Relaxed surfaces of HfRu3 (Pm-3m)

Miller indices refer to the conventional cell with roughly a = 3.9 Å. A slab's termination, or an adsorbate's site, needn't be the most stable one. Unless it was free, the lattice is the bulk crystal's, which may come from another functional.

A (111) slab (7 Hf and 21 Ru atoms), relaxed in r2SCAN:
28
Lattice="5.5478 0 0 2.7739 4.8045 0 0 0 28.5893" pbc="T T F"
Hf 0 0 7.56
Ru 2.774 0.039 7.578
Ru 1.421 2.383 7.578
Ru 4.127 2.383 7.578
Ru 1.405 0.811 9.722
Ru 4.143 0.811 9.722
Ru 2.774 3.182 9.722
Hf 5.548 3.203 9.811
Hf 2.774 1.602 12.027
Ru 5.548 1.597 12.039
Ru 4.157 4.006 12.039
Ru 6.939 4.006 12.039
Hf 0 0 14.295
Ru 2.774 0 14.295
Ru 1.387 2.402 14.295
Ru 4.161 2.402 14.295
Ru 1.383 0.798 16.55
Ru 4.165 0.798 16.55
Ru 2.774 3.208 16.55
Hf 5.548 3.203 16.562
Hf 2.774 1.602 18.778
Ru 5.548 1.622 18.867
Ru 4.179 3.993 18.867
Ru 6.917 3.993 18.867
Hf 0 0 21.029
Ru 4.195 2.422 21.012
Ru 6.901 2.422 21.012
Ru 5.548 4.765 21.012

A (221) slab (8 Hf and 24 Ru atoms), relaxed in r2SCAN:
32
Lattice="5.5478 0 0 2.7739 8.3217 0 0 0 25.4611" pbc="T T F"
Ru 5.459 0.982 7.928
Ru 2.686 6.961 8.308
Hf 5.459 7.57 8.259
Ru 4.215 5.087 8.896
Ru 6.705 5.087 8.896
Hf 2.686 2.716 9.41
Ru 5.46 2.843 9.389
Ru 1.251 0.432 10.067
Ru 4.12 0.432 10.067
Ru 5.46 6.515 10.731
Hf 2.686 6.433 10.948
Ru 4.074 4.13 11.345
Ru 6.847 4.13 11.345
Ru 2.686 1.854 11.965
Hf 5.46 1.855 12.133
Ru 4.073 7.859 12.73
Ru 6.847 7.859 12.731
Hf 5.46 5.542 13.328
Ru 2.686 5.543 13.496
Ru 1.299 3.267 14.116
Ru 4.074 3.267 14.116
Hf 2.686 0.964 14.513
Ru 5.46 0.882 14.73
Ru 4.12 6.965 15.394
Ru 6.799 6.965 15.394
Ru 5.46 4.554 16.072
Hf 2.686 4.682 16.051
Ru 1.157 2.311 16.565
Ru 4.215 2.31 16.565
Ru 2.686 0.436 17.153
Hf 8.233 8.149 17.202
Ru 5.459 6.415 17.533

A (110) slab (6 Hf and 18 Ru atoms), relaxed in r2SCAN with the first 8 atoms held:
24
Lattice="3.9229 0 0 0 5.5478 0 0 0 30.2565" pbc="T T F"
Hf 0 0 13.048
Ru 0 2.774 13.048
Ru 1.961 1.387 14.435
Ru 1.961 4.161 14.435
Ru 0 0 15.822
Hf 0 2.774 15.822
Ru 1.961 1.387 17.209
Ru 1.961 4.161 17.209
Ru 0 2.774 7.635
Hf 0 0 7.653
Ru 1.961 1.409 8.863
Ru 1.961 4.139 8.863
Ru 0 0 10.261
Hf 0 2.774 10.281
Ru 1.961 1.379 11.64
Ru 1.961 4.169 11.64
Hf 0 0 18.641
Ru 0 2.774 18.583
Ru 1.961 1.361 20.029
Ru 1.961 4.187 20.029
Hf 0 2.774 21.28
Ru 0 0 21.628
Ru 1.961 1.337 22.581
Ru 1.961 4.211 22.581

A (211) slab (14 Hf and 42 Ru atoms), relaxed in r2SCAN:
56
Lattice="5.5478 0 0 0 13.5893 0 0 0 26.2106" pbc="T T F"
Hf 0 13.219 7.684
Ru 2.774 0.474 7.756
Ru 1.225 2.258 8.36
Ru 4.323 2.258 8.36
Ru 1.521 8.882 8.452
Ru 4.027 8.882 8.452
Ru 0 11 9.033
Hf 2.774 11.383 9.003
Hf 2.774 4.418 9.055
Ru 0 4.719 9.361
Ru 1.481 6.847 9.73
Ru 4.066 6.847 9.73
Ru 1.36 13.542 9.867
Ru 4.188 13.542 9.867
Ru 2.774 2.256 10.676
Ru 2.774 9.21 10.715
Hf 0 2.216 10.813
Hf 0 9.001 10.842
Ru 1.362 11.343 11.437
Ru 4.186 11.343 11.437
Ru 1.44 4.499 11.456
Ru 4.107 4.499 11.456
Ru 0 6.767 12.3
Hf 2.774 6.828 12.284
Hf 2.774 13.58 12.332
Ru 0 13.566 12.361
Ru 1.387 2.265 13.105
Ru 4.161 2.265 13.105
Ru 1.387 9.06 13.105
Ru 4.161 9.06 13.105
Ru 2.774 4.553 13.849
Hf 0 4.54 13.879
Hf 0 11.291 13.926
Ru 2.774 11.352 13.911
Ru 1.333 0.031 14.755
Ru 4.214 0.031 14.755
Ru 1.412 6.776 14.774
Ru 4.136 6.776 14.774
Hf 2.774 2.314 15.398
Hf 2.774 9.118 15.369
Ru 0 2.274 15.534
Ru 0 8.909 15.495
Ru 1.414 4.577 16.344
Ru 4.134 4.577 16.344
Ru 1.293 11.272 16.48
Ru 4.255 11.272 16.48
Ru 2.774 13.4 16.849
Hf 0 0.112 17.156
Hf 0 6.736 17.208
Ru 2.774 7.119 17.177
Ru 1.253 9.237 17.758
Ru 4.295 9.237 17.758
Ru 1.549 2.272 17.85
Ru 3.999 2.272 17.85
Ru 0 4.055 18.455
Hf 2.774 4.9 18.527
